Relaxed structures from a DFT study of CH3CCH adsorbed on Si-terminated NbSi2(10-12)

They can include metastable forms and reference structures, such as a clean host or a free molecule. Learned potentials proposed many of the starting structures, and made any amorphous part.

A slab (C3H4Nb27Si60), relaxed in rev-vdW-DF2 with the first 45 atoms held:
94
Lattice="14.3393 0 0 -4.658 10.7008 0 0 0 25" pbc="T T F"
Si 10.837 1.617 6
Si 6.56 2.243 6.037
Si -0.275 5.184 6
Si 9.787 5.81 6.037
Si 2.952 8.751 6
Si -1.325 9.377 6.037
Si 13.782 0.504 6.487
Si 2.67 4.071 6.487
Si 5.897 7.638 6.487
Nb 8.364 0.541 6.881
Si 4.105 1.081 6.863
Nb 11.592 4.108 6.881
Si 7.332 4.648 6.863
Nb 0.479 7.674 6.881
Si 10.559 8.215 6.863
Nb 0.284 2.986 7.313
Nb 3.511 6.553 7.313
Nb 6.738 10.12 7.313
Nb 1.702 0.082 7.744
Nb 4.929 3.648 7.744
Nb 8.156 7.215 7.744
Si 9.119 3.031 7.763
Si -1.993 6.598 7.763
Si 1.234 10.165 7.763
Si 12.238 1.901 8.138
Si 1.126 5.468 8.138
Si 4.353 9.035 8.138
Si 6.803 2.023 8.588
Si 2.526 2.649 8.626
Si 10.03 5.59 8.588
Si 5.753 6.216 8.626
Si -1.082 9.157 8.588
Si 8.981 9.783 8.626
Si 9.748 0.911 9.076
Si -1.364 4.478 9.076
Si 1.863 8.045 9.076
Nb 4.331 0.947 9.47
Si 0.071 1.487 9.451
Nb 7.558 4.514 9.47
Si 3.298 5.054 9.451
Nb 10.785 8.081 9.47
Si 6.525 8.621 9.451
Nb 10.589 3.393 9.901
Nb -0.523 6.96 9.901
Nb 2.704 10.526 9.901
Nb 12.005 0.493 10.309
Si 5.1 3.434 10.312
Nb 0.898 4.058 10.306
Si 8.314 6.992 10.319
Nb 4.126 7.617 10.296
Si -2.806 10.556 10.318
Si 8.223 2.302 10.711
Si 11.447 5.872 10.708
Si 0.331 9.435 10.711
Si 12.835 3.072 11.18
Si 1.721 6.627 11.168
Si 9.179 9.565 11.246
Si 4.956 10.198 11.18
Si 2.726 2.425 11.272
Si 5.955 5.998 11.251
Si 8.939 4.9 11.71
Si -2.179 8.47 11.708
Si 5.68 1.324 11.756
Nb 0.305 1.386 12.036
Nb 3.531 4.959 12.028
Nb 6.768 8.513 12.04
Si 10.473 1.896 12.214
Si -0.657 5.453 12.208
Si 2.605 9.006 12.19
Nb 3.344 0.199 12.446
Nb 6.598 3.772 12.394
Nb 9.817 7.341 12.399
Nb 0.084 8.018 12.846
Si 12.28 0.222 12.949
Nb 7.982 0.89 12.856
Si 1.152 3.811 12.935
Nb 11.193 4.456 12.864
Si 4.39 7.355 12.933
Si 4.24 2.747 13.224
Si 7.419 6.204 13.208
Si -3.722 9.763 13.22
Si 12.785 2.584 13.576
Si 8.925 3.278 13.587
Si 1.731 6.206 13.573
Si -2.179 6.856 13.6
Si 4.916 9.724 13.576
Si 1.042 10.427 13.645
C 3.628 1.524 14.489
C 4.318 0.348 14.78
H 2.758 1.786 15.11
H -0.354 9.191 15.932
C -0.699 10.233 16.001
H -1.789 10.222 16.165
H -0.228 10.688 16.889

A slab (C3H4Nb27Si60), relaxed in rev-vdW-DF2 with the first 45 atoms held:
94
Lattice="14.3393 0 0 -4.658 10.7008 0 0 0 25" pbc="T T F"
Si 10.837 1.617 6
Si 6.56 2.243 6.037
Si -0.275 5.184 6
Si 9.787 5.81 6.037
Si 2.952 8.751 6
Si -1.325 9.377 6.037
Si 13.782 0.504 6.487
Si 2.67 4.071 6.487
Si 5.897 7.638 6.487
Nb 8.364 0.541 6.881
Si 4.105 1.081 6.863
Nb 11.592 4.108 6.881
Si 7.332 4.648 6.863
Nb 0.479 7.674 6.881
Si 10.559 8.215 6.863
Nb 0.284 2.986 7.313
Nb 3.511 6.553 7.313
Nb 6.738 10.12 7.313
Nb 1.702 0.082 7.744
Nb 4.929 3.648 7.744
Nb 8.156 7.215 7.744
Si 9.119 3.031 7.763
Si -1.993 6.598 7.763
Si 1.234 10.165 7.763
Si 12.238 1.901 8.138
Si 1.126 5.468 8.138
Si 4.353 9.035 8.138
Si 6.803 2.023 8.588
Si 2.526 2.649 8.626
Si 10.03 5.59 8.588
Si 5.753 6.216 8.626
Si -1.082 9.157 8.588
Si 8.981 9.783 8.626
Si 9.748 0.911 9.076
Si -1.364 4.478 9.076
Si 1.863 8.045 9.076
Nb 4.331 0.947 9.47
Si 0.071 1.487 9.451
Nb 7.558 4.514 9.47
Si 3.298 5.054 9.451
Nb 10.785 8.081 9.47
Si 6.525 8.621 9.451
Nb 10.589 3.393 9.901
Nb -0.523 6.96 9.901
Nb 2.704 10.526 9.901
Nb 12.01 0.491 10.306
Si 5.086 3.425 10.319
Nb 0.898 4.05 10.296
Si 8.306 6.989 10.318
Nb 4.119 7.627 10.309
Si -2.785 10.568 10.311
Si 8.22 2.305 10.708
Si 11.443 5.868 10.711
Si 0.338 9.436 10.712
Si 12.833 3.06 11.168
Si 5.952 5.998 11.246
Si 1.729 6.631 11.18
Si 4.949 10.206 11.18
Si 2.728 2.431 11.251
Si 9.18 9.559 11.272
Si 5.711 1.333 11.71
Si 8.933 4.903 11.709
Si -2.206 8.458 11.756
Nb 0.304 1.392 12.029
Nb 3.541 4.946 12.04
Nb 6.759 8.52 12.036
Si 10.455 1.885 12.208
Si -0.622 5.439 12.191
Si 2.588 9.03 12.214
Nb 3.371 0.205 12.394
Nb 6.59 3.774 12.399
Nb 9.798 7.333 12.446
Nb 11.196 4.451 12.846
Si 12.264 0.244 12.935
Nb 7.966 0.889 12.864
Si 1.163 3.788 12.933
Si 4.395 7.356 12.949
Nb 0.096 8.024 12.857
Si 4.192 2.637 13.208
Si 7.389 6.197 13.22
Si -3.645 9.881 13.224
Si 12.845 2.64 13.573
Si 8.934 3.289 13.6
Si 1.689 6.158 13.576
Si -2.186 6.86 13.645
Si 4.9 9.719 13.576
Si 1.039 10.412 13.587
C 10.082 8.658 14.489
C 10.771 7.481 14.781
H 9.213 8.922 15.111
H 10.741 5.619 15.924
C 10.412 6.665 16
H 9.323 6.671 16.175
H 10.899 7.109 16.886

A slab (C3H4Nb27Si60), relaxed in rev-vdW-DF2 with the first 45 atoms held:
94
Lattice="14.3393 0 0 -4.658 10.7008 0 0 0 25" pbc="T T F"
Si 10.837 1.617 6
Si 6.56 2.243 6.037
Si -0.275 5.184 6
Si 9.787 5.81 6.037
Si 2.952 8.751 6
Si -1.325 9.377 6.037
Si 13.782 0.504 6.487
Si 2.67 4.071 6.487
Si 5.897 7.638 6.487
Nb 8.364 0.541 6.881
Si 4.105 1.081 6.863
Nb 11.592 4.108 6.881
Si 7.332 4.648 6.863
Nb 0.479 7.674 6.881
Si 10.559 8.215 6.863
Nb 0.284 2.986 7.313
Nb 3.511 6.553 7.313
Nb 6.738 10.12 7.313
Nb 1.702 0.082 7.744
Nb 4.929 3.648 7.744
Nb 8.156 7.215 7.744
Si 9.119 3.031 7.763
Si -1.993 6.598 7.763
Si 1.234 10.165 7.763
Si 12.238 1.901 8.138
Si 1.126 5.468 8.138
Si 4.353 9.035 8.138
Si 6.803 2.023 8.588
Si 2.526 2.649 8.626
Si 10.03 5.59 8.588
Si 5.753 6.216 8.626
Si -1.082 9.157 8.588
Si 8.981 9.783 8.626
Si 9.748 0.911 9.076
Si -1.364 4.478 9.076
Si 1.863 8.045 9.076
Nb 4.331 0.947 9.47
Si 0.071 1.487 9.451
Nb 7.558 4.514 9.47
Si 3.298 5.054 9.451
Nb 10.785 8.081 9.47
Si 6.525 8.621 9.451
Nb 10.589 3.393 9.901
Nb -0.523 6.96 9.901
Nb 2.704 10.526 9.901
Nb 12.01 0.489 10.299
Si 5.087 3.425 10.319
Nb 0.899 4.048 10.295
Si 8.309 6.989 10.32
Nb 4.12 7.626 10.308
Si -2.786 10.569 10.314
Si 8.219 2.305 10.708
Si 11.443 5.87 10.714
Si 0.337 9.437 10.711
Si 12.834 3.056 11.167
Si 5.952 5.998 11.248
Si 1.73 6.63 11.178
Si 4.948 10.204 11.178
Si 2.728 2.43 11.251
Si 9.179 9.559 11.282
Si 5.711 1.331 11.711
Si 8.933 4.905 11.714
Si -2.211 8.46 11.76
Nb 0.304 1.389 12.03
Nb 3.542 4.946 12.04
Nb 6.757 8.519 12.032
Si 10.447 1.893 12.202
Si -0.618 5.433 12.183
Si 2.589 9.031 12.215
Nb 3.37 0.205 12.397
Nb 6.59 3.773 12.399
Nb 9.794 7.338 12.457
Nb 11.198 4.446 12.846
Nb 0.097 8.022 12.85
Si 12.243 0.256 12.915
Nb 7.965 0.89 12.865
Si 1.168 3.784 12.934
Si 4.393 7.361 12.948
Si 4.194 2.637 13.207
Si 7.39 6.199 13.224
Si -3.649 9.87 13.243
Si 12.851 2.641 13.573
Si 8.931 3.293 13.606
Si 1.689 6.158 13.574
Si -2.171 6.843 13.628
Si 4.911 9.727 13.577
Si 1.039 10.41 13.588
C 10.097 8.676 14.574
C 10.796 7.479 14.727
H 8.339 9.8 15.229
H 10.511 6.821 15.561
C 9.063 9.064 15.605
H 8.503 8.181 15.954
H 9.571 9.515 16.475

A slab (C3H4Nb27Si60), relaxed in rev-vdW-DF2 with the first 45 atoms held:
94
Lattice="14.3393 0 0 -4.658 10.7008 0 0 0 25" pbc="T T F"
Si 10.837 1.617 6
Si 6.56 2.243 6.037
Si -0.275 5.184 6
Si 9.787 5.81 6.037
Si 2.952 8.751 6
Si -1.325 9.377 6.037
Si 13.782 0.504 6.487
Si 2.67 4.071 6.487
Si 5.897 7.638 6.487
Nb 8.364 0.541 6.881
Si 4.105 1.081 6.863
Nb 11.592 4.108 6.881
Si 7.332 4.648 6.863
Nb 0.479 7.674 6.881
Si 10.559 8.215 6.863
Nb 0.284 2.986 7.313
Nb 3.511 6.553 7.313
Nb 6.738 10.12 7.313
Nb 1.702 0.082 7.744
Nb 4.929 3.648 7.744
Nb 8.156 7.215 7.744
Si 9.119 3.031 7.763
Si -1.993 6.598 7.763
Si 1.234 10.165 7.763
Si 12.238 1.901 8.138
Si 1.126 5.468 8.138
Si 4.353 9.035 8.138
Si 6.803 2.023 8.588
Si 2.526 2.649 8.626
Si 10.03 5.59 8.588
Si 5.753 6.216 8.626
Si -1.082 9.157 8.588
Si 8.981 9.783 8.626
Si 9.748 0.911 9.076
Si -1.364 4.478 9.076
Si 1.863 8.045 9.076
Nb 4.331 0.947 9.47
Si 0.071 1.487 9.451
Nb 7.558 4.514 9.47
Si 3.298 5.054 9.451
Nb 10.785 8.081 9.47
Si 6.525 8.621 9.451
Nb 10.589 3.393 9.901
Nb -0.523 6.96 9.901
Nb 2.704 10.526 9.901
Nb 12.004 0.489 10.313
Si 5.084 3.429 10.329
Si 8.315 6.986 10.339
Nb 4.116 7.627 10.313
Si -2.81 10.539 10.322
Nb 0.898 4.053 10.352
Si 8.213 2.303 10.714
Si 11.42 5.862 10.703
Si 0.327 9.467 10.676
Si 2.778 2.395 11.148
Si 12.854 3.082 11.211
Si 1.731 6.688 11.225
Si 9.186 9.542 11.242
Si 4.949 10.194 11.179
Si 5.946 5.994 11.261
Si 5.708 1.325 11.701
Si 8.921 4.888 11.718
Si -2.183 8.449 11.737
Nb 0.302 1.353 12.031
Nb 6.764 8.508 12.036
Nb 3.508 4.949 12.062
Si -0.737 5.457 12.087
Si 10.45 1.879 12.2
Si 2.56 9.027 12.199
Nb 3.347 0.205 12.399
Nb 6.564 3.769 12.418
Nb 9.823 7.332 12.451
Nb 0.069 8.047 12.824
Nb 7.957 0.87 12.863
Nb 11.169 4.414 12.855
Si 12.276 0.163 12.956
Si 4.392 7.343 12.957
Si 1.522 3.416 13.058
Si 4.153 2.626 13.229
Si 7.429 6.207 13.218
Si -3.722 9.766 13.223
Si 1.258 5.755 13.466
Si 12.699 2.476 13.579
Si 8.892 3.269 13.585
Si 4.912 9.711 13.569
Si 1.026 10.435 13.586
Si -2.172 6.687 13.677
C 0.573 6.839 14.862
C -0.795 7.202 14.862
H 2.522 7.335 15.691
H -1.117 7.852 15.689
C 1.471 7.251 16.006
H 1.158 8.221 16.425
H 1.427 6.501 16.814

A slab (C3H4Nb27Si60), relaxed in rev-vdW-DF2 with the first 45 atoms held:
94
Lattice="14.3393 0 0 -4.658 10.7008 0 0 0 25" pbc="T T F"
Si 10.837 1.617 6
Si 6.56 2.243 6.037
Si -0.275 5.184 6
Si 9.787 5.81 6.037
Si 2.952 8.751 6
Si -1.325 9.377 6.037
Si 13.782 0.504 6.487
Si 2.67 4.071 6.487
Si 5.897 7.638 6.487
Nb 8.364 0.541 6.881
Si 4.105 1.081 6.863
Nb 11.592 4.108 6.881
Si 7.332 4.648 6.863
Nb 0.479 7.674 6.881
Si 10.559 8.215 6.863
Nb 0.284 2.986 7.313
Nb 3.511 6.553 7.313
Nb 6.738 10.12 7.313
Nb 1.702 0.082 7.744
Nb 4.929 3.648 7.744
Nb 8.156 7.215 7.744
Si 9.119 3.031 7.763
Si -1.993 6.598 7.763
Si 1.234 10.165 7.763
Si 12.238 1.901 8.138
Si 1.126 5.468 8.138
Si 4.353 9.035 8.138
Si 6.803 2.023 8.588
Si 2.526 2.649 8.626
Si 10.03 5.59 8.588
Si 5.753 6.216 8.626
Si -1.082 9.157 8.588
Si 8.981 9.783 8.626
Si 9.748 0.911 9.076
Si -1.364 4.478 9.076
Si 1.863 8.045 9.076
Nb 4.331 0.947 9.47
Si 0.071 1.487 9.451
Nb 7.558 4.514 9.47
Si 3.298 5.054 9.451
Nb 10.785 8.081 9.47
Si 6.525 8.621 9.451
Nb 10.589 3.393 9.901
Nb -0.523 6.96 9.901
Nb 2.704 10.526 9.901
Nb 12.004 0.491 10.307
Si 5.076 3.429 10.337
Nb 0.883 4.05 10.305
Si 8.343 7.007 10.313
Nb 4.127 7.611 10.348
Si -2.808 10.559 10.312
Si 8.215 2.304 10.72
Si 11.447 5.864 10.709
Si 0.341 9.437 10.709
Si 2.743 2.434 11.237
Si 12.836 3.06 11.179
Si 6.07 6.048 11.152
Si 1.731 6.622 11.166
Si 9.197 9.566 11.244
Si 4.929 10.207 11.199
Si 5.716 1.347 11.701
Si 8.886 4.883 11.745
Si -2.178 8.462 11.706
Nb 0.312 1.382 12.041
Nb 6.769 8.56 12.009
Nb 3.607 4.952 12.079
Si 10.462 1.892 12.204
Si -0.644 5.459 12.203
Si 2.577 9.015 12.223
Nb 3.346 0.187 12.378
Nb 9.832 7.328 12.41
Nb 6.432 3.863 12.529
Si 12.276 0.236 12.945
Nb 7.96 0.874 12.87
Si 1.237 3.764 12.944
Nb 11.167 4.446 12.862
Nb 0.081 8.012 12.857
Si 4.505 7.354 12.976
Si 7.497 6.394 13.208
Si -3.709 9.761 13.221
Si 4.144 2.495 13.271
Si 12.793 2.6 13.574
Si 8.903 3.24 13.587
Si 1.658 6.155 13.562
Si -2.191 6.844 13.582
Si 4.948 9.745 13.609
Si 1.024 10.418 13.59
C 5.032 5.433 13.858
C 6.375 5.426 14.341
H 4.303 5.122 14.63
C 6.675 5.084 15.781
H 7.749 4.913 15.945
H 6.128 4.184 16.104
H 6.366 5.92 16.434
